Relaxed surfaces of Ni4V9O27 (P1)

Miller indices refer to the conventional cell with roughly a = 7.1 Å, b = 9.9 Å, c = 12.9 Å, alpha = 103.5°, beta = 86.1°, gamma = 102.3°. A slab's termination, or an adsorbate's site, needn't be the most stable one. Unless it was free, the lattice is the bulk crystal's, which may come from another functional.

A (100) slab with H added as an adsorbate (1 H, 16 Ni, 108 O and 36 V atoms, net moment 25 μB), relaxed in r2SCAN+U with the first 44 atoms held:
161
Lattice="9.9393 0 0 -3.0477 12.6757 0 0 0 28.9352" pbc="T T F"
O 8.481 0.344 6.117
O 0.691 4.687 6.133
O 3.06 8.88 6.12
O 5.712 10.313 6.349
O 1.085 2 6.389
O 8.256 3.436 6.404
O 3.42 6.2 6.389
O 0.674 7.62 6.404
O 2.947 11.915 6.363
V 0.06 3.42 6.829
V 2.444 7.61 6.825
V 4.722 11.779 6.786
O 7.729 8.109 7.121
O -0.026 12.331 7.146
O 5.323 3.786 7.325
V 1.798 0.912 7.589
V -0.565 7.688 7.639
V 6.445 9.303 7.588
V 1.691 11.971 7.584
V 7.051 3.49 7.716
V 4.074 5.083 7.656
O 2.768 4.482 8.435
O 5.222 8.661 8.438
O 0.571 0.291 8.45
O 7.228 2.084 8.521
O -0.435 6.338 8.524
O 1.829 10.601 8.457
O 4.815 11.909 8.502
O 5.155 0.559 8.631
O 2.641 1.937 8.642
O 0.131 3.558 8.591
O 2.494 7.782 8.595
O 7.273 10.392 8.605
O 4.817 6.09 8.704
O -0.065 8.974 8.691
O 7.579 4.697 8.753
Ni 4.345 2.011 9.635
Ni -0.994 10.431 9.608
Ni 6.89 0.555 9.711
Ni -0.794 4.778 9.749
Ni 1.57 9.011 9.705
Ni 1.78 3.34 9.821
Ni 4.149 7.53 9.82
Ni 6.391 11.781 9.795
O 3.575 3.432 10.736
O 0.844 4.873 10.719
O 3.193 9.089 10.715
O -1.753 11.867 10.743
O 8.593 0.63 10.76
O -1.961 9.133 10.789
O 0.634 10.253 10.828
O 3.39 0.711 10.854
O 8.677 3.217 10.911
O 5.702 4.886 10.917
O 1.039 7.48 10.928
O 5.794 7.705 10.859
O 3.33 11.699 10.867
O 5.89 1.803 10.957
O 8.348 5.906 11.057
O 1.027 1.906 11.191
O 3.28 6.139 11.178
O 5.588 10.378 11.177
V 2.035 0.428 11.676
V 9.169 1.917 11.72
V 4.367 4.641 11.693
V 1.544 6.158 11.696
V 6.661 8.814 11.689
V 3.868 10.416 11.67
V 5.979 1.92 12.638
V 0.67 10.4 12.554
V 8.32 6.112 12.687
O 0.112 0.202 12.987
O 7.689 1.933 13.032
O 2.34 4.436 12.951
O 7.471 7.652 13.006
O 4.67 8.665 13.044
O 2.361 10.427 13.016
O -0.186 11.871 12.992
O 5.148 3.421 13.052
O 0.121 6.18 13.084
O 2.595 1.642 13.326
O 4.878 5.89 13.316
O -0.052 9.106 13.28
O 7.172 10.105 13.307
O 5.254 0.596 13.396
O -0.034 2.977 13.411
O 2.305 7.218 13.448
O 4.546 11.482 13.383
O 7.584 4.794 13.455
V 1.689 3.111 13.741
V 6.283 11.562 13.735
V 4.02 7.326 13.79
V -1.903 8.897 14.637
V 3.451 0.452 14.667
V 5.789 4.647 14.706
V 3.082 11.49 14.743
V 8.462 3.026 14.794
V 0.806 7.241 14.768
O -0.941 7.471 15.107
O 1.306 11.599 15.225
O 6.647 3.142 15.285
O 1.835 3.291 15.411
O 6.401 11.675 15.415
O 2.058 0.229 15.47
O 4.377 4.477 15.484
O 6.48 5.961 15.544
O 4.209 7.388 15.52
O 6.656 8.687 15.48
O -1.135 10.141 15.535
O 3.551 10.172 15.548
O 4.172 1.688 15.596
O 8.874 1.679 15.601
O 6.699 0.093 15.71
O -0.828 4.234 15.684
O 1.222 5.986 15.686
O 1.414 8.569 15.67
Ni 5.787 7.34 16.545
Ni 3.422 3.237 16.599
Ni -1.919 11.632 16.564
Ni 5.859 1.666 16.688
Ni 3.102 8.604 16.747
Ni 0.514 10.046 16.668
Ni 8.405 0.139 16.758
Ni 0.764 4.398 16.785
O 4.919 8.593 17.646
O 0.21 0.162 17.827
O 5.001 3.136 17.768
O 2.533 4.517 17.805
O 7.138 7.242 17.805
O -0.351 11.488 17.773
O 0.705 2.75 17.907
O -0.627 8.843 17.884
O 2.098 9.905 17.931
O 5.139 11.225 17.944
O 4.713 0.555 18.01
O 7.411 1.416 17.962
O 2.876 7.126 18.083
O -0.16 5.384 18.259
O 7.022 4.707 18.469
V -1.836 8.203 18.766
V 5.284 9.84 18.779
V 0.644 1.433 18.85
V 2.911 5.728 18.922
V 0.483 12.506 18.856
V 5.733 4.002 19.051
O 6.96 9.504 19.295
O 2.279 0.995 19.427
O 4.502 5.264 19.53
V 2.236 10.025 19.642
V 7.481 1.478 19.674
V -0.116 5.745 19.828
O 9.281 1.74 20.037
O 4.024 9.816 19.987
O -1.1 7.195 20.062
O 1.25 11.489 20.067
O 6.346 2.754 20.202
O 1.622 5.822 20.165
O 7.045 0.091 20.307
O 1.508 8.806 20.329
H -0.698 3.502 20.569
O -0.726 4.452 20.811

A (100) slab with H added as an adsorbate (1 H, 16 Ni, 108 O and 36 V atoms, net moment 29 μB), relaxed in r2SCAN+U with the first 44 atoms held:
161
Lattice="9.9393 0 0 -3.0477 12.6757 0 0 0 28.9352" pbc="T T F"
O -0.808 4.573 6.117
O 6.89 0.358 6.197
O 1.588 8.837 6.172
O 6.475 3.039 6.313
O 1.605 5.861 6.324
O 9.317 1.588 6.41
O -1.113 7.34 6.381
O 3.988 10.054 6.43
O 1.212 11.507 6.42
V 7.525 1.666 6.821
V -0.17 5.853 6.8
V 2.231 10.097 6.861
O 4.383 5.336 7.058
O 2.351 1.168 7.218
O 6.9 9.76 7.26
V 5.685 4.114 7.49
V 0.617 1.52 7.635
V 2.775 5.784 7.607
V -1.812 8.396 7.619
V 0.511 12.582 7.647
V 5.212 10.031 7.694
O 6.835 4.868 8.268
O 4.796 0.491 8.514
O 7.436 1.577 8.542
O 0.476 2.864 8.537
O -0.041 5.671 8.486
O 2.756 7.169 8.474
O 7.167 7.409 8.504
O -0.587 8.974 8.544
O 4.929 3.064 8.625
O 2.165 9.954 8.627
O 5.023 11.388 8.562
O 0.192 0.238 8.664
O 2.355 4.504 8.721
O -0.334 11.536 8.687
O 4.724 8.749 8.768
Ni 3.303 3.066 9.657
Ni 0.729 4.503 9.728
Ni 5.672 7.255 9.658
Ni -2.025 11.507 9.683
Ni 8.413 0.28 9.767
Ni 5.868 1.736 9.843
Ni 3.093 8.737 9.773
Ni 0.529 10.157 9.869
O 6.709 0.189 10.811
O 4.066 1.62 10.783
O -0.81 4.38 10.767
O 6.286 5.844 10.8
O 1.482 8.655 10.782
O -1.237 10.099 10.833
O 1.974 0.115 10.904
O 8.905 1.806 10.911
O 1.68 3.304 10.916
O 4.246 4.289 10.916
O 1.302 6.047 10.871
O 4.028 7.508 10.907
O 6.586 8.584 10.853
O 3.591 10.275 10.944
O 6.355 11.694 10.997
O 6.64 3.123 11.174
O 1.29 11.59 11.228
O -0.927 7.461 11.313
V 3.33 0.407 11.727
V 8.423 3.152 11.672
V 5.635 4.626 11.691
V 0.787 7.311 11.716
V -2.025 8.862 11.721
V 3.071 11.577 11.746
V 1.645 3.141 12.631
V 3.979 7.361 12.629
V 6.258 11.577 12.673
O 7.585 4.771 12.94
O 5.229 0.613 13.031
O 2.491 1.643 13.029
O 2.293 7.301 13.045
O 7.097 10.085 13.043
O -0.046 3.06 13.065
O 4.792 5.873 13.056
O -0.012 9.094 13.099
O 4.539 11.534 13.094
O 7.348 7.626 13.317
O 0.1 0.217 13.438
O 7.685 1.967 13.434
O 5.098 3.41 13.415
O 2.342 4.437 13.414
O 0.124 6.228 13.363
O 4.663 8.688 13.404
O 2.357 10.471 13.446
O -0.266 11.843 13.379
V 8.292 6.131 13.67
V 5.962 1.928 13.788
V 0.656 10.411 13.836
V 1.895 0.399 14.692
V 6.532 8.748 14.661
V 9.13 1.973 14.76
V 4.299 4.653 14.752
V 1.517 6.193 14.762
V 3.856 10.443 14.799
O 0.99 1.901 15.256
O 8.249 5.972 15.284
O 3.293 6.139 15.259
O 5.567 10.368 15.259
O 3.305 0.633 15.452
O 5.862 1.789 15.474
O 5.659 4.891 15.541
O 1.043 7.521 15.545
O -2.02 9.044 15.467
O 8.664 3.285 15.566
O 5.725 7.68 15.599
O 0.603 10.258 15.566
O 3.338 11.731 15.606
O -1.852 11.828 15.638
O 3.513 3.436 15.688
O 0.92 4.927 15.738
O 8.571 0.697 15.75
O 3.186 9.126 15.781
Ni 4.229 1.847 16.607
Ni -1.108 10.275 16.594
Ni 1.766 3.398 16.713
Ni -0.844 4.873 16.717
Ni 4.125 7.553 16.702
Ni 6.377 11.827 16.709
Ni 6.857 0.595 16.785
Ni 1.546 9.061 16.753
H 6.627 4.899 16.85
O 7.264 4.789 17.614
O 5.081 0.499 17.748
O -0.147 8.945 17.679
O 7.231 10.323 17.745
O 2.619 1.888 17.759
O 4.737 6.056 17.801
O 0.11 3.519 17.93
O 2.452 7.82 17.883
O 7.015 2.145 18.033
O -0.559 6.323 18.033
O 4.791 11.969 17.969
O 0.57 0.22 18.066
O 5.17 8.638 18.097
O 1.76 10.563 18.077
O 2.726 4.434 18.158
V 6.922 3.545 18.842
V -0.618 7.736 18.825
V 1.801 0.909 18.875
V 3.999 5.117 18.916
V 6.417 9.34 18.867
V 1.662 11.977 18.883
O 5.285 3.881 19.387
O 7.694 8.171 19.38
O -0.014 12.379 19.393
V 0.052 3.408 19.639
V 2.396 7.702 19.653
V 4.717 11.868 19.685
O 8.18 3.577 20.019
O 1.096 1.997 20.077
O 3.347 6.278 20.12
O 0.63 7.724 20.056
O 5.74 10.418 20.086
O 2.944 11.987 20.085
O 8.449 0.463 20.336
O 0.703 4.685 20.297
O 3.032 8.968 20.349

A (100) slab (16 Ni, 108 O and 36 V atoms, net moment 28 μB), relaxed in r2SCAN+U with the first 44 atoms held:
160
Lattice="9.9393 0 0 -3.0477 12.6757 0 0 0 28.9352" pbc="T T F"
O 8.481 0.344 6.117
O 0.691 4.687 6.133
O 3.06 8.88 6.12
O 5.712 10.313 6.349
O 1.085 2 6.389
O 8.256 3.436 6.404
O 3.42 6.2 6.389
O 0.674 7.62 6.404
O 2.947 11.915 6.363
V 0.06 3.42 6.829
V 2.444 7.61 6.825
V 4.722 11.779 6.786
O 7.729 8.109 7.121
O -0.026 12.331 7.146
O 5.323 3.786 7.325
V 1.798 0.912 7.589
V -0.565 7.688 7.639
V 6.445 9.303 7.588
V 1.691 11.971 7.584
V 7.051 3.49 7.716
V 4.074 5.083 7.656
O 2.768 4.482 8.435
O 5.222 8.661 8.438
O 0.571 0.291 8.45
O 7.228 2.084 8.521
O -0.435 6.338 8.524
O 1.829 10.601 8.457
O 4.815 11.909 8.502
O 5.155 0.559 8.631
O 2.641 1.937 8.642
O 0.131 3.558 8.591
O 2.494 7.782 8.595
O 7.273 10.392 8.605
O 4.817 6.09 8.704
O -0.065 8.974 8.691
O 7.579 4.697 8.753
Ni 4.345 2.011 9.635
Ni -0.994 10.431 9.608
Ni 6.89 0.555 9.711
Ni -0.794 4.778 9.749
Ni 1.57 9.011 9.705
Ni 1.78 3.34 9.821
Ni 4.149 7.53 9.82
Ni 6.391 11.781 9.795
O 3.572 3.432 10.747
O 0.847 4.872 10.72
O 3.193 9.087 10.714
O -1.752 11.868 10.738
O 8.588 0.627 10.762
O -1.958 9.132 10.787
O 0.636 10.254 10.829
O 3.384 0.721 10.86
O 8.677 3.214 10.913
O 5.707 4.88 10.913
O 1.034 7.479 10.908
O 5.795 7.704 10.855
O 3.328 11.697 10.864
O 5.898 1.81 10.954
O 8.337 5.89 11.063
O 1.021 1.906 11.186
O 3.282 6.129 11.184
O 5.589 10.378 11.176
V 2.027 0.429 11.676
V 9.167 1.911 11.721
V 4.377 4.638 11.698
V 1.544 6.167 11.686
V 6.662 8.813 11.686
V 3.867 10.416 11.668
V 5.989 1.921 12.635
V 0.672 10.4 12.556
V 8.321 6.107 12.692
O 0.112 0.203 12.978
O 7.7 1.94 13.05
O 2.324 4.425 13.001
O 7.467 7.645 12.999
O 4.675 8.661 13.039
O 2.363 10.422 13.012
O -0.186 11.877 12.987
O 5.158 3.417 13.055
O 0.123 6.185 13.061
O 2.576 1.662 13.338
O 4.871 5.878 13.321
O -0.046 9.101 13.275
O 7.174 10.097 13.303
O 5.256 0.599 13.378
O -0.031 2.986 13.414
O 2.3 7.24 13.416
O 4.544 11.47 13.379
O 7.609 4.787 13.487
V 6.285 11.555 13.723
V 1.673 3.105 13.778
V 4.012 7.329 13.781
V -1.909 8.873 14.637
V 3.46 0.425 14.66
V 5.775 4.66 14.714
V 0.809 7.231 14.748
V 3.092 11.473 14.745
V 8.455 3.046 14.81
O -0.945 7.444 15.093
O 1.312 11.588 15.209
O 6.675 3.156 15.305
O 6.394 11.679 15.397
O 2.061 0.212 15.452
O 1.749 3.259 15.497
O 4.364 4.444 15.484
O 6.441 5.971 15.545
O 4.18 7.394 15.507
O 6.641 8.68 15.469
O -1.139 10.116 15.527
O 4.185 1.665 15.582
O 8.88 1.702 15.594
O 1.282 5.95 15.595
O 3.546 10.156 15.556
O 6.712 0.082 15.703
O -0.761 4.26 15.711
O 1.397 8.546 15.677
Ni 5.75 7.359 16.546
Ni -1.92 11.615 16.548
Ni 3.417 3.182 16.592
Ni 5.857 1.623 16.72
Ni 0.489 10.007 16.695
Ni 8.409 0.143 16.771
Ni 0.773 4.362 16.759
Ni 3.066 8.587 16.766
O 2.41 4.433 17.714
O 4.87 8.578 17.661
O 0.228 0.168 17.757
O 4.954 3.064 17.777
O 7.085 7.252 17.78
O -0.366 11.471 17.757
O -0.66 8.844 17.9
O 2.074 9.89 17.939
O 5.142 11.223 17.944
O 4.741 0.477 17.984
O 7.423 1.433 17.965
O 0.518 2.78 17.968
O -0.004 5.521 17.974
O 2.789 7.083 18.06
O 6.916 4.756 18.329
V 0.613 1.412 18.845
V -1.879 8.191 18.767
V 5.255 9.839 18.791
V 0.474 12.493 18.834
V 2.8 5.677 18.888
V 5.7 4.01 19.007
O 2.303 1.03 19.339
O 6.909 9.491 19.322
O 4.392 5.217 19.461
V 7.497 1.505 19.689
V -0.161 5.68 19.657
V 2.199 10.018 19.655
O -1.21 7.123 19.99
O 3.994 9.845 19.994
O 9.291 1.448 20.057
O 1.188 11.463 20.071
O 6.404 2.855 20.169
O 1.602 5.733 20.153
O 6.892 0.177 20.302
O -0.77 4.386 20.336
O 1.494 8.781 20.335
